Relaxed surfaces of Ti3NaW2N6 (R-3m)

Miller indices refer to the conventional cell with roughly a = 2.9 Å, c = 48.2 Å. A slab's termination, or an adsorbate's site, needn't be the most stable one. Unless it was free, the lattice is the bulk crystal's, which may come from another functional.

A (0001) slab (12 N, 2 Na, 6 Ti and 4 W atoms), relaxed in r2SCAN:
24
Lattice="2.9407 0 0 0 5.0935 0 0 0 30.8723" pbc="T T F"
Na 0 5.09 7.592
N 1.47 0.847 9.13
N 0 3.402 9.156
W 0 1.71 10.313
W 1.47 4.238 10.349
N 1.47 0.858 11.673
N 0 3.39 11.689
Ti 0 0.002 13.005
Ti 1.47 2.544 13.012
N 0 1.697 14.183
N 1.47 4.246 14.18
Ti 1.47 0.849 15.436
Ti 0 3.396 15.436
N 0 0.001 16.69
N 1.47 2.545 16.692
Ti 0 1.696 17.867
Ti 1.47 4.247 17.86
N 1.47 0.84 19.2
N 0 3.401 19.184
W 1.47 2.554 20.524
W 0 5.081 20.56
N 1.47 0.851 21.742
N 0 3.39 21.717
Na 0 1.701 23.28

A (0001) slab (6 N, 1 Na, 3 Ti and 2 W atoms), relaxed in r2SCAN with the first 5 atoms held:
12
Lattice="2.9407 0 0 -1.4704 2.5467 0 0 0 29.1598" pbc="T T F"
N 1.47 0.849 11.667
Ti 0 0 13.011
N 0 1.698 14.182
Ti 1.47 0.849 15.436
N 0 0 16.691
Na 0 0 7.512
N 1.47 0.849 9.109
W 0 1.698 10.335
Ti 0 1.698 17.878
N 1.47 0.849 19.172
W 0 0 20.574
N 1.47 0.849 21.66
